Relaxed surfaces of FeMn3Si4 (R3)

Miller indices refer to the conventional cell with roughly a = 6.4 Å, c = 7.8 Å. A slab's termination, or an adsorbate's site, needn't be the most stable one. Unless it was free, the lattice is the bulk crystal's, which may come from another functional.

A (10-11) slab (3 Fe, 9 Mn and 12 Si atoms, net moment 24.7 μB), relaxed in r2SCAN with the first 8 atoms held:
24
Lattice="4.5269 0 0 0.0264 4.5268 0 0 0 26.6007" pbc="T T F"
Fe 3.94 0.591 11.667
Si 1.613 1.523 11.756
Si 3.87 2.918 12.599
Mn 1.683 3.852 12.693
Mn 0.692 1.603 13.949
Si 3.021 0.666 13.999
Mn 2.946 2.853 14.934
Si 0.756 3.793 14.888
Si 1.804 1.579 7.225
Fe 4.078 0.628 7.288
Si 3.857 2.937 7.953
Mn 1.65 3.885 8.129
Mn 0.662 1.62 9.422
Si 2.976 0.687 9.506
Si 0.705 3.812 10.336
Mn 2.911 2.886 10.4
Fe 3.974 0.573 16.196
Si 1.654 1.511 16.32
Si 3.908 2.893 17.122
Mn 1.704 3.836 17.21
Mn 0.738 1.586 18.533
Si 3.069 0.648 18.58
Si 0.629 3.833 19.448
Mn 2.882 2.857 19.468

A (10-11) slab (3 Fe, 9 Mn and 12 Si atoms, net moment 25.2 μB), relaxed in r2SCAN with the first 8 atoms held:
24
Lattice="4.5269 0 0 0.0264 4.5268 0 0 0 26.6045" pbc="T T F"
Si 3.021 0.666 11.717
Mn 0.692 1.603 11.667
Si 0.756 3.793 12.606
Mn 2.946 2.853 12.652
Fe 3.966 0.564 13.912
Si 1.64 1.496 14
Si 3.897 2.891 14.844
Mn 1.709 3.825 14.938
Si 2.84 0.63 7.234
Mn 0.543 1.633 7.155
Si 0.718 3.846 7.937
Mn 2.917 2.886 8.109
Fe 3.963 0.589 9.41
Si 1.642 1.525 9.486
Si 3.886 2.917 10.285
Mn 1.67 3.85 10.379
Mn 0.724 1.564 16.223
Si 3.037 0.629 16.271
Si 0.789 3.755 17.136
Mn 2.993 2.823 17.18
Fe 3.977 0.528 18.453
Si 1.655 1.533 18.677
Si 4.062 2.807 19.407
Mn 1.838 3.84 19.467

A (11-20) slab (4 Fe, 12 Mn and 16 Si atoms, net moment 34.3 μB), relaxed in r2SCAN with the first 10 atoms held:
32
Lattice="4.5269 0 0 -0.0529 6.3831 0 0 0 26.7273" pbc="T T F"
Mn 3.861 3.208 11.677
Mn 1.607 4.788 11.869
Fe 0.614 0.875 12.568
Si 3.797 5.417 12.568
Si 2.94 1.596 13.167
Si 0.683 3.177 13.561
Mn 2.87 3.902 14.157
Si 1.506 5.774 14.187
Mn 3.888 0.016 14.888
Mn 1.634 1.596 15.08
Si 0.699 3.592 7.064
Si 1.538 5.782 7.744
Mn 2.953 3.87 7.77
Mn 3.834 6.354 8.398
Mn 1.569 1.678 8.545
Si 3.795 2.199 9.286
Fe 0.584 4.073 9.438
Si 2.919 4.807 9.98
Si 0.651 6.367 10.339
Mn 2.899 0.726 10.946
Si 1.539 2.578 10.976
Si 3.828 2.223 15.771
Fe 0.58 4.062 15.786
Si 2.903 4.769 16.407
Si 0.659 6.349 16.731
Mn 2.91 0.689 17.329
Si 1.52 2.622 17.432
Mn 3.825 3.111 18.236
Mn 1.575 4.874 18.403
Fe 0.627 0.923 18.884
Si 3.82 5.348 19.144
Si 2.899 1.098 19.715

A (01-12) slab (4 Fe, 12 Mn and 16 Si atoms, net moment 33.5 μB), relaxed in r2SCAN with the first 14 atoms held:
32
Lattice="4.5269 0 0 0 6.4207 0 0 0 26.6895" pbc="T T F"
Si 3.844 0.993 10.927
Mn 0.665 5.53 10.957
Mn 1.656 1.589 11.651
Fe 3.94 3.21 11.816
Si 1.613 3.809 12.536
Mn 2.92 5.722 12.537
Si 0.73 0 13.166
Si 3.021 1.619 13.523
Mn 0.692 2.32 14.148
Si 3.87 4.203 14.118
Mn 1.683 4.8 14.843
Fe 3.966 0 15.008
Si 1.64 0.599 15.728
Mn 2.946 2.512 15.728
Si 2.742 1.166 7.22
Mn 0.544 2.104 7.715
Si 3.934 4.196 7.816
Mn 1.681 4.819 8.339
Fe 3.95 6.34 8.713
Mn 2.891 2.527 9.329
Si 1.608 0.575 9.362
Si 0.706 3.216 9.95
Si 2.978 4.799 10.337
Si 0.759 3.218 16.351
Si 3.024 4.849 16.71
Mn 0.703 5.516 17.291
Si 3.865 0.989 17.381
Fe 3.927 3.214 18.146
Mn 1.641 1.528 18.156
Si 1.659 3.816 18.888
Mn 3.109 5.716 18.955
Si 0.872 6.035 19.668

A (3-1-21) slab (6 Fe, 18 Mn and 24 Si atoms, net moment 52.2 μB), relaxed in r2SCAN with the first 16 atoms held:
48
Lattice="4.5269 0 0 0.0793 10.0985 0 0 0 25.0335" pbc="T T F"
Mn 1.656 2.164 11.239
Si 0.756 7.142 11.198
Mn 0.692 4.764 11.34
Si 1.666 9.76 11.445
Si 3.844 1.287 11.574
Mn 2.946 6.323 11.661
Si 3.021 3.948 11.806
Fe 3.993 8.887 11.784
Si 0.73 3.095 13.228
Mn 1.709 8.216 13.268
Mn 0.665 0.717 13.37
Si 1.64 5.714 13.474
Si 3.897 7.339 13.604
Mn 2.92 2.276 13.69
Fe 3.966 4.841 13.813
Si 3.074 10 13.835
Si 0.808 5.239 6.99
Mn 1.552 0.09 7.132
Mn 0.701 2.81 7.217
Si 1.862 7.616 7.293
Si 3.844 9.45 7.435
Mn 3.024 4.422 7.539
Si 3.004 1.957 7.671
Fe 4.103 6.925 7.88
Si 0.658 1.063 9.138
Mn 1.707 6.18 9.225
Mn 0.71 8.768 9.256
Si 1.673 3.712 9.408
Mn 2.869 0.306 9.619
Si 3.903 5.32 9.572
Fe 3.963 2.842 9.758
Si 3.038 8.025 9.783
Mn 1.66 4.176 15.305
Si 0.793 9.146 15.255
Mn 0.694 6.761 15.416
Si 1.641 1.689 15.508
Si 3.887 3.301 15.636
Mn 2.983 8.334 15.747
Si 2.994 5.952 15.816
Fe 3.969 0.82 15.857
Mn 1.821 0.08 17.299
Si 0.775 5.161 17.442
Mn 0.77 2.741 17.468
Si 1.578 7.598 17.633
Fe 3.865 6.993 17.682
Si 4.169 9.379 17.721
Mn 3.013 4.345 17.833
Si 3.093 1.925 17.969

A (11-23) slab (6 Fe, 18 Mn and 24 Si atoms, net moment 51.8 μB), relaxed in r2SCAN with the first 16 atoms held:
48
Lattice="4.5269 0 0 0.0264 10.1461 0 0 0 25.0205" pbc="T T F"
Mn 2.92 0.843 11.22
Si 3.87 5.993 11.179
Fe 3.966 8.378 11.326
Si 3.021 3.353 11.427
Si 0.73 1.704 11.598
Mn 1.683 6.787 11.68
Mn 0.692 4.215 11.801
Si 1.64 9.173 11.821
Mn 2.946 4.894 13.24
Si 3.897 10.044 13.199
Fe 3.966 2.283 13.346
Si 3.048 7.404 13.447
Si 0.756 5.755 13.618
Mn 1.683 0.693 13.7
Si 1.64 3.078 13.841
Mn 0.718 8.266 13.82
Mn 3.103 2.961 7.11
Si 3.877 8.115 7.165
Si 2.859 5.376 7.322
Fe 3.891 0.287 7.409
Si 0.836 3.645 7.493
Mn 1.645 8.885 7.589
Si 1.584 1.147 7.67
Mn 0.584 6.194 7.741
Si 3.864 1.964 9.175
Mn 2.885 6.928 9.169
Fe 3.977 4.32 9.279
Si 2.98 9.403 9.456
Si 0.698 7.796 9.552
Mn 1.666 2.724 9.672
Mn 0.653 0.161 9.759
Si 1.634 5.1 9.795
Si 3.891 3.96 15.229
Fe 4.009 6.347 15.348
Mn 3.003 8.94 15.276
Si 2.993 1.312 15.496
Si 0.792 9.812 15.614
Mn 1.698 4.735 15.742
Si 1.697 7.108 15.842
Mn 0.669 2.164 15.879
Fe 3.895 0.12 17.327
Mn 2.884 2.885 17.335
Si 3.915 7.881 17.368
Si 3.237 5.425 17.46
Si 0.629 3.68 17.766
Mn 1.667 8.768 17.803
Si 1.582 1.006 17.885
Mn 0.964 6.095 17.9

A (02-21) slab (4 Fe, 12 Mn and 16 Si atoms, net moment 35.3 μB), relaxed in r2SCAN with the first 14 atoms held:
32
Lattice="6.3833 0 0 -3.1541 5.5496 0 0 0 24.4521" pbc="T T F"
Si 4.812 2.063 10.433
Si 0.622 0.331 10.455
Si 0.998 3.134 10.458
Mn 2.505 1.448 11.211
Fe -0.833 4.199 11.214
Mn 1.647 5.44 11.237
Si 3.249 3.697 12.075
Mn 0.016 1.829 12.377
Si 1.621 0.206 13.051
Si 4.189 1.277 13.077
Si 0.66 4.023 13.074
Fe 2.359 2.342 13.832
Mn 2.542 5.141 13.83
Mn -1.545 3.583 13.856
Mn 3.18 0.003 7.151
Si -2.186 5.025 7.839
Si 3.838 2.15 7.874
Si 1.6 3.945 7.877
Fe 5.476 0.491 8.613
Mn 1.617 1.73 8.579
Mn -0.696 3.322 8.57
Si 0.041 5.54 9.482
Mn 3.205 3.699 9.74
Si 0.073 1.881 14.663
Mn 0.053 5.51 14.948
Si 3.822 2.198 15.716
Si -2.175 4.859 15.77
Si 1.735 3.878 15.875
Fe 5.46 0.548 16.275
Mn 1.624 1.547 16.549
Mn -0.566 3.205 16.599
Si 0.373 5.351 17.399

A (0001) slab (4 Fe, 12 Mn and 16 Si atoms, net moment 35.1 μB), relaxed in r2SCAN with the first 14 atoms held:
32
Lattice="6.4207 0 0 -3.2103 5.5605 0 0 0 24.3233" pbc="T T F"
Mn 2.512 0.422 10.564
Mn 4.8 1.964 10.564
Mn 2.32 3.174 10.564
Si 0.599 1.492 11.314
Si -2.218 4.296 11.314
Si 1.619 5.333 11.314
Fe 0 3.707 11.987
Si 3.21 1.853 12.337
Mn 1.589 0.111 13.163
Mn 5.53 1.321 13.163
Mn 2.512 4.129 13.163
Si 0.993 2.443 13.912
Si -1.591 3.479 13.912
Si 0.599 5.199 13.912
Si 0 0 7.128
Mn -0.644 2.274 7.931
Mn 1.563 3.866 7.931
Mn -0.919 4.981 7.931
Si 4.246 0.589 8.64
Si 1.597 1.589 8.64
Si 3.788 3.382 8.64
Fe 0 0 9.504
Si 0 3.707 9.753
Fe 3.21 1.853 14.613
Si 0 0 14.867
Mn -0.69 2.244 15.797
Mn 1.612 3.841 15.797
Mn -0.922 5.036 15.797
Si 4.197 0.595 16.569
Si 1.627 1.629 16.569
Si 3.807 3.337 16.569
Fe 0 0 17.047

A (2-1-13) slab (6 Fe, 18 Mn and 24 Si atoms, net moment 50.8 μB), relaxed in r2SCAN with the first 20 atoms held:
48
Lattice="4.5269 0 0 -0.0264 10.1461 0 0 0 27.5699" pbc="T T F"
Mn 2.844 3.77 11.413
Mn 1.581 6.221 11.534
Mn 3.809 9.957 11.993
Fe 0.561 2.283 12.079
Si 3.771 5.755 12.351
Si 0.63 8.16 12.557
Si 2.887 1.942 12.951
Si 1.479 4.331 13.199
Mn 2.818 7.822 13.433
Mn 1.581 0.126 13.553
Mn 3.809 3.862 14.013
Fe 0.534 6.335 14.099
Si 3.744 9.807 14.371
Si 0.63 2.065 14.577
Si 2.861 5.993 14.971
Si 1.453 8.382 15.219
Mn 2.818 1.727 15.452
Mn 1.555 4.177 15.573
Mn 3.782 7.914 16.033
Fe 0.534 0.24 16.119
Si 1.455 1.843 7.127
Mn 3.722 1.913 7.93
Fe 0.643 4.025 8.169
Si 0.58 0.047 8.519
Si 2.933 4.074 8.86
Si 1.538 6.201 9.071
Mn 2.813 9.854 9.321
Mn 1.585 2.207 9.556
Mn 3.871 5.961 9.939
Fe 0.597 8.328 10.005
Si 3.787 1.72 10.336
Si 0.64 4.119 10.61
Si 2.922 8.01 10.852
Si 1.514 0.304 11.172
Si 3.741 3.698 16.367
Si 0.65 6.154 16.725
Si 2.826 10.038 16.958
Si 1.47 2.247 17.248
Mn 2.864 5.802 17.583
Mn 1.549 8.219 17.596
Mn 3.78 1.818 17.989
Fe 0.529 4.228 18.089
Si 3.753 7.909 18.487
Si 0.549 10.096 18.604
Si 2.788 3.871 18.99
Mn 2.775 9.997 19.534
Mn 1.296 2.083 19.665
Si 3.534 2.089 20.467
